Relaxed structures from a DFT study of an adlayer of CH3O on Si-terminated NbSi2(10-12)

They can include metastable forms and reference structures, such as a clean host or a free molecule. Learned potentials proposed many of the starting structures, and made any amorphous part.

A slab (C19H57Nb27O19Si60), relaxed in rev-vdW-DF2 with the first 45 atoms held:
182
Lattice="14.3393 0 0 -4.658 10.7008 0 0 0 25" pbc="T T F"
Si 10.837 1.617 6
Si 6.56 2.243 6.037
Si -0.275 5.184 6
Si 9.787 5.81 6.037
Si 2.952 8.751 6
Si -1.325 9.377 6.037
Si 13.782 0.504 6.487
Si 2.67 4.071 6.487
Si 5.897 7.638 6.487
Nb 8.364 0.541 6.881
Si 4.105 1.081 6.863
Nb 11.592 4.108 6.881
Si 7.332 4.648 6.863
Nb 0.479 7.674 6.881
Si 10.559 8.215 6.863
Nb 0.284 2.986 7.313
Nb 3.511 6.553 7.313
Nb 6.738 10.12 7.313
Nb 1.702 0.082 7.744
Nb 4.929 3.648 7.744
Nb 8.156 7.215 7.744
Si 9.119 3.031 7.763
Si -1.993 6.598 7.763
Si 1.234 10.165 7.763
Si 12.238 1.901 8.138
Si 1.126 5.468 8.138
Si 4.353 9.035 8.138
Si 6.803 2.023 8.588
Si 2.526 2.649 8.626
Si 10.03 5.59 8.588
Si 5.753 6.216 8.626
Si -1.082 9.157 8.588
Si 8.981 9.783 8.626
Si 9.748 0.911 9.076
Si -1.364 4.478 9.076
Si 1.863 8.045 9.076
Nb 4.331 0.947 9.47
Si 0.071 1.487 9.451
Nb 7.558 4.514 9.47
Si 3.298 5.054 9.451
Nb 10.785 8.081 9.47
Si 6.525 8.621 9.451
Nb 10.589 3.393 9.901
Nb -0.523 6.96 9.901
Nb 2.704 10.526 9.901
Nb 11.99 0.46 10.24
Si 5.118 3.423 10.314
Nb 0.908 4.065 10.273
Nb 4.094 7.644 10.286
Si 8.322 6.957 10.386
Si -2.785 10.593 10.379
Si 8.219 2.288 10.715
Si 11.443 5.852 10.698
Si 0.343 9.436 10.788
Si 2.673 2.38 11.219
Si 12.834 3.007 11.199
Si 6.005 6.014 11.185
Si 9.172 9.536 11.218
Si 1.7 6.674 11.273
Si 4.959 10.162 11.273
Si 5.746 1.264 11.725
Si 9.013 4.844 11.673
Si -2.176 8.51 11.711
Nb 3.528 5.015 11.958
Si -0.679 5.395 12.041
Nb 0.26 1.347 12.064
Si 10.363 1.834 12.097
Nb 6.759 8.439 12.091
Si 2.494 9.049 12.127
Nb 6.615 3.79 12.392
Nb 9.782 7.347 12.513
Nb 3.43 0.241 12.613
Si 12.218 0.4 12.792
Si 1.03 3.865 12.833
Nb 11.288 4.306 12.823
Si 4.44 7.347 12.832
Nb 7.989 0.841 12.867
Si 4.266 2.826 12.923
Nb 0.083 7.934 12.926
Si -2.219 6.669 13.332
Si -3.642 9.944 13.262
Si 8.476 3.19 14.12
Si 7.163 6.782 14.126
O 6.439 5.197 14.155
Si 2.264 5.423 14.156
O 9.896 8.779 14.247
Si 5.809 9.41 14.226
O 3.655 1.963 14.274
O 8.826 6.371 14.298
Si 0.613 10.034 14.324
O -1.495 3.555 14.416
O -2.338 10.133 14.428
O 9.354 0.027 14.456
Si -0.387 2.163 14.495
O 4.521 8.174 14.522
H 4.627 4.417 14.64
O 1.237 6.738 14.621
O 6.662 0.295 14.721
O 10.046 3.797 14.667
O -1.442 7.398 14.672
H 10.847 1.366 14.986
H -0.253 5.046 15.071
C 5.415 4.979 15.127
H 2.573 8.55 15.083
H 5.454 2.36 15.268
H 8.716 10.15 15.261
C 9.889 0.993 15.358
H 9.151 1.779 15.418
C -1.163 4.538 15.395
H 10.502 5.995 15.359
C 9.12 9.147 15.393
C 4.398 2.148 15.491
O 0.811 2.745 15.542
H -1.981 5.255 15.451
H 4.997 5.933 15.454
C 3.541 8.318 15.542
H 8.288 8.464 15.513
H 0.907 0.356 15.63
O 12.995 1.281 15.611
C 9.449 6.192 15.563
C 1.959 0.059 15.657
O 7.691 3.239 15.685
O 2.665 4.837 15.683
H 2.543 0.954 15.822
O 6.844 7.095 15.769
H -3.069 7.976 15.812
O 6.457 9.606 15.762
H 11.47 2.945 15.894
C -2.031 7.67 15.939
O -0.034 9.886 15.933
H 3.949 2.992 16.02
C 10.575 3.551 15.987
H 5.812 4.419 15.977
C 0.908 6.955 16.006
C 6.996 0.401 16.106
H 4.324 1.246 16.093
H 8.997 5.344 16.076
H 3.501 7.38 16.1
H 0.315 7.86 16.052
H 8.032 0.681 16.211
H 9.362 7.078 16.196
H 3.853 9.121 16.21
H 9.754 9.116 16.297
H 9.998 0.606 16.374
H -1.021 4.098 16.395
H 0.35 6.111 16.43
H -1.475 8.474 16.406
H 10.823 4.494 16.486
H -2.561 10.059 16.489
H 6.374 1.158 16.591
H 9.858 3.032 16.614
H -1.983 6.777 16.588
H 1.803 7.1 16.613
H 2.199 10.149 16.62
C 1.095 2.626 16.907
H 7.252 5.395 16.902
C 12.78 1.278 17.003
C 3.032 5.088 17.012
C 6.943 6.434 17.003
H 2.175 2.746 17.058
C 7.754 3.168 17.09
H 3.645 5.997 17.139
C 6.184 9.292 17.091
H 11.718 1.079 17.204
H 5.543 8.411 17.211
H 0.817 1.649 17.331
C 0.022 9.948 17.334
H 3.647 4.252 17.393
H 13.363 0.471 17.49
H 8.216 2.23 17.452
H 13.035 2.231 17.492
H 6.725 3.201 17.499
H 0.586 3.41 17.506
H 8.318 3.999 17.548
H 5.965 6.438 17.521
H 7.131 9.104 17.627
H 5.68 10.134 17.616
H 4.919 0.257 17.714
H 2.149 5.177 17.668
H 7.67 6.948 17.659
H 0.769 9.247 17.755
H -0.959 9.674 17.764

A slab (C19H57Nb27O19Si60), relaxed in rev-vdW-DF2 with the first 45 atoms held:
182
Lattice="14.3393 0 0 -4.658 10.7008 0 0 0 25" pbc="T T F"
Si 10.837 1.617 6
Si 6.56 2.243 6.037
Si -0.275 5.184 6
Si 9.787 5.81 6.037
Si 2.952 8.751 6
Si -1.325 9.377 6.037
Si 13.782 0.504 6.487
Si 2.67 4.071 6.487
Si 5.897 7.638 6.487
Nb 8.364 0.541 6.881
Si 4.105 1.081 6.863
Nb 11.592 4.108 6.881
Si 7.332 4.648 6.863
Nb 0.479 7.674 6.881
Si 10.559 8.215 6.863
Nb 0.284 2.986 7.313
Nb 3.511 6.553 7.313
Nb 6.738 10.12 7.313
Nb 1.702 0.082 7.744
Nb 4.929 3.648 7.744
Nb 8.156 7.215 7.744
Si 9.119 3.031 7.763
Si -1.993 6.598 7.763
Si 1.234 10.165 7.763
Si 12.238 1.901 8.138
Si 1.126 5.468 8.138
Si 4.353 9.035 8.138
Si 6.803 2.023 8.588
Si 2.526 2.649 8.626
Si 10.03 5.59 8.588
Si 5.753 6.216 8.626
Si -1.082 9.157 8.588
Si 8.981 9.783 8.626
Si 9.748 0.911 9.076
Si -1.364 4.478 9.076
Si 1.863 8.045 9.076
Nb 4.331 0.947 9.47
Si 0.071 1.487 9.451
Nb 7.558 4.514 9.47
Si 3.298 5.054 9.451
Nb 10.785 8.081 9.47
Si 6.525 8.621 9.451
Nb 10.589 3.393 9.901
Nb -0.523 6.96 9.901
Nb 2.704 10.526 9.901
Nb 11.992 0.463 10.231
Si 5.113 3.413 10.313
Nb 0.908 4.058 10.272
Nb 4.092 7.647 10.292
Si 8.32 6.965 10.39
Si -2.784 10.596 10.386
Si 8.226 2.285 10.703
Si 11.438 5.849 10.704
Si 0.345 9.427 10.782
Si 2.681 2.372 11.238
Si 12.829 3.005 11.216
Si 6.012 6.006 11.17
Si 9.172 9.543 11.223
Si 1.707 6.658 11.273
Si 4.956 10.155 11.268
Si 5.756 1.26 11.722
Si 9.007 4.848 11.674
Si -2.177 8.507 11.714
Si 10.376 1.845 12.047
Nb 3.53 4.995 11.967
Si -0.698 5.391 12.049
Nb 0.265 1.352 12.091
Nb 6.742 8.445 12.12
Si 2.472 9.052 12.108
Nb 6.623 3.773 12.371
Nb 9.776 7.36 12.517
Nb 3.461 0.217 12.624
Si 12.246 0.383 12.766
Si 1.004 3.859 12.832
Nb 11.268 4.31 12.835
Si 4.462 7.296 12.811
Nb 8.013 0.839 12.861
Si 4.28 2.818 12.947
Nb 0.078 7.902 12.912
Si -2.239 6.68 13.342
Si -3.632 9.952 13.278
Si 8.462 3.132 14.139
O 6.487 5.141 14.119
Si 7.149 6.758 14.083
Si 2.297 5.341 14.179
O 3.701 1.897 14.278
O 8.815 6.411 14.296
O 9.868 8.807 14.262
Si 5.74 9.35 14.314
Si 0.733 9.958 14.293
O 4.365 8.224 14.432
O -2.307 10.102 14.432
O 9.475 0.102 14.453
H 10.583 1.842 14.452
O 12.77 3.515 14.476
Si -0.382 2.183 14.569
O 6.755 0.256 14.683
O 9.969 3.876 14.705
O 1.211 6.608 14.669
O -1.472 7.429 14.674
H 4.916 4.081 14.855
H -0.394 5.114 14.994
C 10.234 1.089 15.155
C 5.528 4.919 15.155
H 4.877 5.789 15.24
H 2.485 8.461 15.226
H 8.6 10.188 15.157
H 5.48 2.192 15.333
H 8.132 8.498 15.346
C 8.973 9.178 15.311
H 2.04 1.184 15.425
C -1.254 4.573 15.386
H -2.106 5.251 15.438
H 10.431 6.053 15.448
C 4.421 1.973 15.519
C 3.467 8.072 15.515
C 2.046 0.116 15.632
H 11.124 0.655 15.6
O 0.782 2.881 15.6
O 7.639 3.096 15.649
C 9.371 6.256 15.591
O 2.777 4.753 15.683
H 3.393 7.006 15.719
O 6.757 6.994 15.691
O 13.134 1.276 15.773
H -3.131 8.028 15.769
H 9.606 1.515 15.939
C -2.086 7.757 15.921
O 6.227 9.368 15.946
O 0.218 9.641 15.917
C 7.163 0.38 16.047
H 4.323 1.023 16.041
H 11.332 2.988 15.987
C 10.47 3.647 16.039
H -3.596 10.523 16.012
H 8.106 0.904 16.071
H 3.969 2.771 16.117
H 6.013 4.722 16.113
H 8.88 5.425 16.099
C 0.893 6.724 16.069
H 9.26 7.156 16.201
H 0.078 7.427 16.165
H -1.561 8.608 16.343
H 9.501 9.139 16.285
H -1.047 4.199 16.402
H 3.869 8.581 16.391
H -1.862 10.575 16.393
H 10.773 4.588 16.506
H 0.616 5.753 16.494
H 2.629 10.103 16.512
H 6.43 0.958 16.618
H -2.018 6.897 16.613
H 1.741 7.113 16.647
H 9.709 3.205 16.675
C 1.13 2.658 16.939
H 2.22 2.727 17.046
C 7.574 3.213 17.044
C 3.166 5.019 17.007
C 12.816 1.476 17.131
H 3.754 5.946 17.116
C 6.868 6.893 17.067
H 4.912 10.508 17.136
C 5.684 9.723 17.192
H 11.73 1.369 17.289
H 0.831 1.667 17.311
C 0.344 9.678 17.315
H 6.517 3.17 17.367
H 3.809 4.199 17.372
H 7.999 4.158 17.425
H 7.431 6.002 17.393
H 13.098 2.468 17.516
H 5.863 6.824 17.526
H 7.373 7.78 17.491
H 8.101 2.384 17.558
H 0.679 3.421 17.607
H 4.949 0.006 17.72
H 2.297 5.088 17.683
H 5.235 8.853 17.703
H 1.287 9.225 17.67
H 13.314 0.71 17.757
H -0.481 9.106 17.78
H 6.494 10.089 17.845

A slab (C19H57Nb27O19Si60), relaxed in rev-vdW-DF2 with the first 45 atoms held:
182
Lattice="14.3393 0 0 -4.658 10.7008 0 0 0 25" pbc="T T F"
Si 10.837 1.617 6
Si 6.56 2.243 6.037
Si -0.275 5.184 6
Si 9.787 5.81 6.037
Si 2.952 8.751 6
Si -1.325 9.377 6.037
Si 13.782 0.504 6.487
Si 2.67 4.071 6.487
Si 5.897 7.638 6.487
Nb 8.364 0.541 6.881
Si 4.105 1.081 6.863
Nb 11.592 4.108 6.881
Si 7.332 4.648 6.863
Nb 0.479 7.674 6.881
Si 10.559 8.215 6.863
Nb 0.284 2.986 7.313
Nb 3.511 6.553 7.313
Nb 6.738 10.12 7.313
Nb 1.702 0.082 7.744
Nb 4.929 3.648 7.744
Nb 8.156 7.215 7.744
Si 9.119 3.031 7.763
Si -1.993 6.598 7.763
Si 1.234 10.165 7.763
Si 12.238 1.901 8.138
Si 1.126 5.468 8.138
Si 4.353 9.035 8.138
Si 6.803 2.023 8.588
Si 2.526 2.649 8.626
Si 10.03 5.59 8.588
Si 5.753 6.216 8.626
Si -1.082 9.157 8.588
Si 8.981 9.783 8.626
Si 9.748 0.911 9.076
Si -1.364 4.478 9.076
Si 1.863 8.045 9.076
Nb 4.331 0.947 9.47
Si 0.071 1.487 9.451
Nb 7.558 4.514 9.47
Si 3.298 5.054 9.451
Nb 10.785 8.081 9.47
Si 6.525 8.621 9.451
Nb 10.589 3.393 9.901
Nb -0.523 6.96 9.901
Nb 2.704 10.526 9.901
Nb 11.99 0.46 10.24
Si 5.118 3.422 10.315
Nb 0.907 4.065 10.273
Nb 4.094 7.644 10.286
Si 8.322 6.957 10.386
Si -2.785 10.593 10.378
Si 8.219 2.288 10.716
Si 11.443 5.852 10.698
Si 0.343 9.436 10.788
Si 2.673 2.38 11.219
Si 12.834 3.007 11.2
Si 6.005 6.014 11.185
Si 9.171 9.536 11.217
Si 1.701 6.675 11.273
Si 4.959 10.161 11.273
Si 5.747 1.264 11.726
Si 9.012 4.844 11.673
Si -2.175 8.508 11.711
Nb 3.528 5.015 11.958
Si -0.679 5.396 12.041
Nb 0.26 1.346 12.064
Si 10.363 1.835 12.097
Nb 6.76 8.439 12.091
Si 2.494 9.049 12.127
Nb 6.615 3.79 12.393
Nb 9.783 7.347 12.513
Nb 3.431 0.241 12.612
Si 12.218 0.401 12.792
Si 1.029 3.865 12.832
Nb 11.288 4.307 12.823
Si 4.442 7.345 12.832
Nb 7.989 0.84 12.868
Si 4.266 2.827 12.924
Nb 0.083 7.934 12.926
Si -2.218 6.669 13.334
Si -3.641 9.942 13.259
Si 8.476 3.191 14.12
Si 7.164 6.783 14.127
O 6.439 5.198 14.156
Si 2.262 5.422 14.155
O 9.899 8.777 14.248
Si 5.811 9.412 14.226
O 3.658 1.964 14.277
O 8.826 6.371 14.299
Si 0.612 10.035 14.324
O -1.494 3.556 14.416
O -2.335 10.132 14.425
O 9.355 0.028 14.457
Si -0.388 2.163 14.493
O 4.524 8.174 14.52
H 4.628 4.419 14.642
O 1.239 6.74 14.62
O 6.664 0.29 14.724
O 10.046 3.799 14.668
O -1.442 7.398 14.675
H 10.843 1.374 14.983
H -0.249 5.046 15.071
C 5.415 4.981 15.128
H 2.578 8.548 15.086
H 5.461 2.361 15.264
H 8.72 10.152 15.258
C 9.888 0.996 15.358
H 9.145 1.778 15.421
C -1.16 4.538 15.395
H 10.503 5.999 15.36
C 9.121 9.149 15.391
C 4.406 2.151 15.49
O 0.813 2.744 15.54
H -1.978 5.255 15.452
H 4.998 5.935 15.455
C 3.546 8.314 15.543
H 8.288 8.468 15.51
H 0.915 0.37 15.619
O 12.995 1.282 15.61
C 9.449 6.194 15.564
C 1.961 0.053 15.655
O 7.691 3.239 15.685
O 2.663 4.837 15.682
H 2.562 0.935 15.836
O 6.845 7.097 15.769
H -3.064 7.978 15.822
O 6.459 9.609 15.761
H 11.471 2.948 15.894
C -2.028 7.665 15.945
O -0.04 9.892 15.932
H 3.96 2.997 16.019
C 10.575 3.553 15.987
H 5.813 4.421 15.978
C 0.91 6.961 16.005
H 0.33 7.875 16.05
C 6.998 0.39 16.11
H 4.332 1.251 16.095
H 8.998 5.346 16.077
H 3.506 7.373 16.097
H 8.039 0.655 16.217
H 9.361 7.08 16.196
H 3.859 9.114 16.215
H 9.753 9.117 16.297
H 10.004 0.608 16.373
H -1.018 4.098 16.395
H 0.339 6.124 16.427
H -1.465 8.461 16.418
H 10.823 4.496 16.486
H -2.582 10.042 16.482
H 6.386 1.155 16.594
H 9.859 3.034 16.615
H -1.985 6.767 16.588
H 1.806 7.094 16.614
H 2.188 10.139 16.622
C 1.1 2.621 16.903
H 7.251 5.397 16.904
C 12.781 1.283 17.002
C 3.027 5.085 17.013
C 6.943 6.436 17.003
H 2.181 2.736 17.052
C 7.754 3.166 17.09
H 3.645 5.989 17.143
C 6.193 9.297 17.091
H 11.718 1.091 17.204
H 5.551 8.418 17.216
H 0.818 1.644 17.326
C 0.008 9.961 17.333
H 8.216 2.227 17.45
H 3.634 4.245 17.396
H 13.359 0.475 17.49
H 13.041 2.236 17.489
H 6.725 3.198 17.499
H 0.596 3.406 17.504
H 8.318 3.997 17.549
H 5.965 6.439 17.521
H 7.142 9.107 17.623
H 5.693 10.14 17.618
H 4.928 0.265 17.711
H 2.142 5.178 17.665
H 7.669 6.95 17.66
H 0.734 9.242 17.762
H -0.984 9.715 17.755

A slab (C20H60Nb27O20Si60), relaxed in rev-vdW-DF2 with the first 45 atoms held:
187
Lattice="14.3393 0 0 -4.658 10.7008 0 0 0 25" pbc="T T F"
Si 10.837 1.617 6
Si 6.56 2.243 6.037
Si -0.275 5.184 6
Si 9.787 5.81 6.037
Si 2.952 8.751 6
Si -1.325 9.377 6.037
Si 13.782 0.504 6.487
Si 2.67 4.071 6.487
Si 5.897 7.638 6.487
Nb 8.364 0.541 6.881
Si 4.105 1.081 6.863
Nb 11.592 4.108 6.881
Si 7.332 4.648 6.863
Nb 0.479 7.674 6.881
Si 10.559 8.215 6.863
Nb 0.284 2.986 7.313
Nb 3.511 6.553 7.313
Nb 6.738 10.12 7.313
Nb 1.702 0.082 7.744
Nb 4.929 3.648 7.744
Nb 8.156 7.215 7.744
Si 9.119 3.031 7.763
Si -1.993 6.598 7.763
Si 1.234 10.165 7.763
Si 12.238 1.901 8.138
Si 1.126 5.468 8.138
Si 4.353 9.035 8.138
Si 6.803 2.023 8.588
Si 2.526 2.649 8.626
Si 10.03 5.59 8.588
Si 5.753 6.216 8.626
Si -1.082 9.157 8.588
Si 8.981 9.783 8.626
Si 9.748 0.911 9.076
Si -1.364 4.478 9.076
Si 1.863 8.045 9.076
Nb 4.331 0.947 9.47
Si 0.071 1.487 9.451
Nb 7.558 4.514 9.47
Si 3.298 5.054 9.451
Nb 10.785 8.081 9.47
Si 6.525 8.621 9.451
Nb 10.589 3.393 9.901
Nb -0.523 6.96 9.901
Nb 2.704 10.526 9.901
Nb 11.988 0.482 10.217
Nb 0.898 4.076 10.268
Nb 4.116 7.643 10.32
Si -2.802 10.568 10.346
Si 5.104 3.422 10.36
Si 8.308 6.968 10.353
Si 8.225 2.287 10.743
Si 11.441 5.845 10.699
Si 0.284 9.441 10.776
Si 2.65 2.409 11.203
Si 12.82 2.982 11.214
Si 5.99 5.969 11.205
Si 9.213 9.581 11.239
Si 1.717 6.669 11.291
Si 4.967 10.21 11.256
Si 9.004 4.852 11.636
Si 5.741 1.271 11.675
Si -2.233 8.53 11.761
Si -0.699 5.416 12.016
Nb 6.827 8.486 11.953
Nb 0.247 1.324 12.118
Si 10.368 1.835 12.057
Nb 3.55 5.011 12.053
Si 2.435 9.072 12.123
Nb 3.347 0.25 12.463
Nb 6.725 3.72 12.508
Nb 9.768 7.307 12.47
Si 12.165 0.269 12.745
Si 0.873 3.731 12.804
Nb 11.264 4.287 12.823
Nb 7.958 0.801 12.877
Nb 0.059 7.99 12.947
Si 4.318 2.793 13.02
Si 4.546 8.225 13.013
Si -2.24 6.652 13.311
O 4.268 6.577 13.563
Si 7.36 6.176 13.689
Si -3.724 10.248 13.815
O 9.658 8.813 14.13
Si 1.959 5.135 14.22
O 5.492 2.851 14.35
O 9.003 6.375 14.31
Si 8.344 3.609 14.425
H 7.604 8.554 14.354
O 12.778 3.511 14.474
O 9.178 0.095 14.645
O 3.866 0.241 14.621
Si -0.537 2.055 14.596
O 1.118 6.609 14.602
O -1.387 7.435 14.595
O 6.584 0.278 14.669
H 10.209 1.836 14.716
O 10.023 3.911 14.748
Si 0.583 9.91 14.715
H -0.39 5.135 14.912
C 8.447 9.016 14.883
C 4.054 6.525 14.959
H 8.237 10.079 15.01
H 2.861 1.954 15.183
O 6.621 6.372 15.198
H 3.083 6.951 15.21
Si 4.572 9.182 15.157
C 10.059 0.963 15.343
H 4.179 5.508 15.287
C -1.188 4.559 15.378
H 11.033 0.494 15.477
C 5.155 3.62 15.507
H 4.073 3.748 15.529
H 5.683 4.571 15.485
H -2.039 5.223 15.544
H 10.623 6.076 15.477
H 4.83 7.093 15.479
H -3.07 8.122 15.512
O -3.487 10.527 15.48
C 3.472 1.165 15.643
O 0.711 2.597 15.569
C 9.569 6.344 15.6
H 7.619 1.706 15.665
C -2.023 7.964 15.747
O 12.902 1.241 15.839
O 2.252 4.587 15.796
C 6.925 0.911 15.909
H 11.447 3.06 15.919
H 8.524 8.57 15.879
O 7.819 3.744 16.029
C 0.864 6.842 16.003
H -1.567 8.918 16.018
H 4.349 1.58 16.133
C 10.545 3.634 16.063
H 9.525 7.313 16.104
H 0.204 7.687 16.102
O 5.953 9.066 16.083
H 9.059 5.609 16.226
H 9.609 1.215 16.317
H -0.854 4.17 16.348
O 3.34 8.995 16.269
H 2.859 0.647 16.376
H 6.049 1.353 16.388
H 5.457 3.083 16.415
O 0.58 9.643 16.381
H 0.425 5.96 16.485
H 1.796 7.105 16.507
H 7.38 0.194 16.596
H 10.765 4.555 16.613
C 6.777 6.469 16.585
H -1.929 7.253 16.591
H 9.847 3.054 16.651
C -3.88 10.033 16.73
H 10.418 8.935 16.796
C 0.985 2.509 16.937
H 7.447 7.287 16.88
H 7.146 5.538 17.02
H 5.79 6.677 17.044
H 9.464 10.406 16.999
H 2.071 2.522 17.093
C 2.75 4.94 17.061
H 3.376 5.846 17.058
C 12.579 1.629 17.164
H 11.5 1.512 17.34
H 0.599 1.596 17.395
H 12.843 2.668 17.404
C 7.824 3.401 17.388
C 6.258 9.488 17.398
H 7.313 9.798 17.426
H 0.57 3.371 17.497
H 3.369 4.116 17.456
H -3.157 10.368 17.499
H 8.15 2.359 17.565
C 3.372 8.663 17.637
C 0.153 9.893 17.683
H 5.642 10.339 17.731
H 6.805 3.501 17.802
H 1.925 5.11 17.775
H -0.922 10.133 17.75
H 13.091 0.986 17.904
H 4.116 7.88 17.864
H 2.381 8.289 17.933
H 8.489 4.068 17.968
H 5.374 0.032 18.138
H 6.125 8.666 18.12
H 0.327 8.995 18.308
H 3.596 9.545 18.267

A slab (C20H60Nb27O20Si60), relaxed in rev-vdW-DF2 with the first 45 atoms held:
187
Lattice="14.3393 0 0 -4.658 10.7008 0 0 0 25" pbc="T T F"
Si 10.837 1.617 6
Si 6.56 2.243 6.037
Si -0.275 5.184 6
Si 9.787 5.81 6.037
Si 2.952 8.751 6
Si -1.325 9.377 6.037
Si 13.782 0.504 6.487
Si 2.67 4.071 6.487
Si 5.897 7.638 6.487
Nb 8.364 0.541 6.881
Si 4.105 1.081 6.863
Nb 11.592 4.108 6.881
Si 7.332 4.648 6.863
Nb 0.479 7.674 6.881
Si 10.559 8.215 6.863
Nb 0.284 2.986 7.313
Nb 3.511 6.553 7.313
Nb 6.738 10.12 7.313
Nb 1.702 0.082 7.744
Nb 4.929 3.648 7.744
Nb 8.156 7.215 7.744
Si 9.119 3.031 7.763
Si -1.993 6.598 7.763
Si 1.234 10.165 7.763
Si 12.238 1.901 8.138
Si 1.126 5.468 8.138
Si 4.353 9.035 8.138
Si 6.803 2.023 8.588
Si 2.526 2.649 8.626
Si 10.03 5.59 8.588
Si 5.753 6.216 8.626
Si -1.082 9.157 8.588
Si 8.981 9.783 8.626
Si 9.748 0.911 9.076
Si -1.364 4.478 9.076
Si 1.863 8.045 9.076
Nb 4.331 0.947 9.47
Si 0.071 1.487 9.451
Nb 7.558 4.514 9.47
Si 3.298 5.054 9.451
Nb 10.785 8.081 9.47
Si 6.525 8.621 9.451
Nb 10.589 3.393 9.901
Nb -0.523 6.96 9.901
Nb 2.704 10.526 9.901
Nb 11.988 0.482 10.217
Nb 0.898 4.076 10.268
Nb 4.116 7.643 10.32
Si -2.803 10.568 10.346
Si 5.104 3.422 10.36
Si 8.308 6.968 10.353
Si 8.224 2.287 10.743
Si 11.441 5.845 10.699
Si 0.284 9.441 10.776
Si 2.65 2.409 11.203
Si 12.82 2.982 11.214
Si 5.99 5.968 11.205
Si 9.213 9.581 11.239
Si 1.717 6.669 11.291
Si 4.966 10.21 11.257
Si 9.004 4.852 11.636
Si 5.74 1.27 11.675
Si -2.234 8.53 11.761
Si -0.698 5.416 12.016
Nb 6.827 8.486 11.953
Nb 0.246 1.325 12.118
Si 10.367 1.835 12.057
Nb 3.55 5.011 12.053
Si 2.435 9.072 12.124
Nb 3.346 0.25 12.464
Nb 6.725 3.72 12.509
Nb 9.767 7.308 12.471
Si 12.164 0.269 12.745
Si 0.872 3.731 12.804
Nb 11.264 4.286 12.823
Nb 7.956 0.801 12.876
Nb 0.058 7.99 12.947
Si 4.317 2.793 13.02
Si 4.545 8.224 13.012
Si -2.241 6.651 13.309
O 4.268 6.576 13.563
Si 7.36 6.176 13.69
Si -3.726 10.249 13.815
O 9.655 8.814 14.13
Si 1.958 5.134 14.22
O 5.492 2.852 14.35
O 9.003 6.375 14.312
Si 8.344 3.612 14.426
H 7.6 8.554 14.354
O 12.775 3.511 14.473
O 9.174 0.095 14.644
O 3.861 0.24 14.623
Si -0.54 2.055 14.596
O 1.117 6.608 14.602
O -1.387 7.432 14.593
O 6.579 0.278 14.67
H 10.205 1.837 14.715
O 10.023 3.912 14.748
Si 0.578 9.909 14.719
H -0.388 5.13 14.916
C 8.443 9.016 14.883
C 4.053 6.525 14.959
H 8.233 10.079 15.01
H 2.852 1.953 15.18
O 6.62 6.373 15.199
H 3.081 6.95 15.209
Si 4.568 9.182 15.155
C 10.053 0.964 15.343
H 4.179 5.508 15.288
C -1.191 4.559 15.378
H 11.027 0.495 15.479
C 5.155 3.622 15.506
H 4.073 3.749 15.528
H 5.683 4.572 15.484
H -2.04 5.226 15.538
H 10.623 6.078 15.48
H 4.827 7.095 15.48
H -3.073 8.121 15.503
O -3.491 10.53 15.48
C 3.467 1.168 15.642
O 0.706 2.599 15.57
C 9.569 6.345 15.602
H 7.608 1.713 15.661
C -2.026 7.97 15.739
O 12.897 1.24 15.837
O 2.251 4.586 15.796
C 6.92 0.913 15.909
H 11.445 3.058 15.919
H 8.519 8.57 15.879
O 7.819 3.748 16.03
C 0.862 6.84 16.003
H -1.575 8.929 16
H 4.345 1.589 16.125
C 10.545 3.635 16.063
H 9.525 7.315 16.105
H 0.203 7.686 16.102
O 5.947 9.068 16.084
H 9.059 5.612 16.228
H 9.601 1.218 16.315
O 3.332 8.995 16.263
H 2.859 0.653 16.381
H 6.044 1.35 16.39
H 5.457 3.084 16.414
H -0.865 4.169 16.351
O 0.579 9.645 16.387
H 0.423 5.959 16.484
H 1.795 7.101 16.508
H 7.383 0.2 16.594
H 10.767 4.555 16.613
C 6.775 6.471 16.586
H -1.928 7.267 16.591
H 9.845 3.056 16.651
C -3.885 10.034 16.728
H 10.423 8.936 16.795
C 0.979 2.511 16.938
H 7.444 7.29 16.881
H 7.144 5.541 17.022
H 5.788 6.678 17.044
H 9.456 10.399 16.994
H 2.065 2.523 17.094
C 2.749 4.938 17.061
H 3.375 5.845 17.059
C 12.575 1.625 17.163
H 11.496 1.508 17.339
H 0.593 1.597 17.395
H 12.839 2.664 17.405
C 7.823 3.402 17.388
C 6.248 9.486 17.401
H 7.304 9.791 17.435
H 0.564 3.373 17.498
H 3.369 4.115 17.456
H -3.168 10.376 17.5
H 8.148 2.36 17.564
C 3.357 8.67 17.633
C 0.12 9.906 17.677
H -0.974 10.044 17.729
H 5.634 10.34 17.732
H 6.803 3.503 17.802
H 1.924 5.108 17.774
H 13.086 0.981 17.901
H 4.097 7.884 17.866
H 2.364 8.301 17.925
H 8.488 4.068 17.97
H 5.255 0.111 18.103
H 6.107 8.665 18.122
H 0.372 9.053 18.336
H 3.582 9.553 18.26
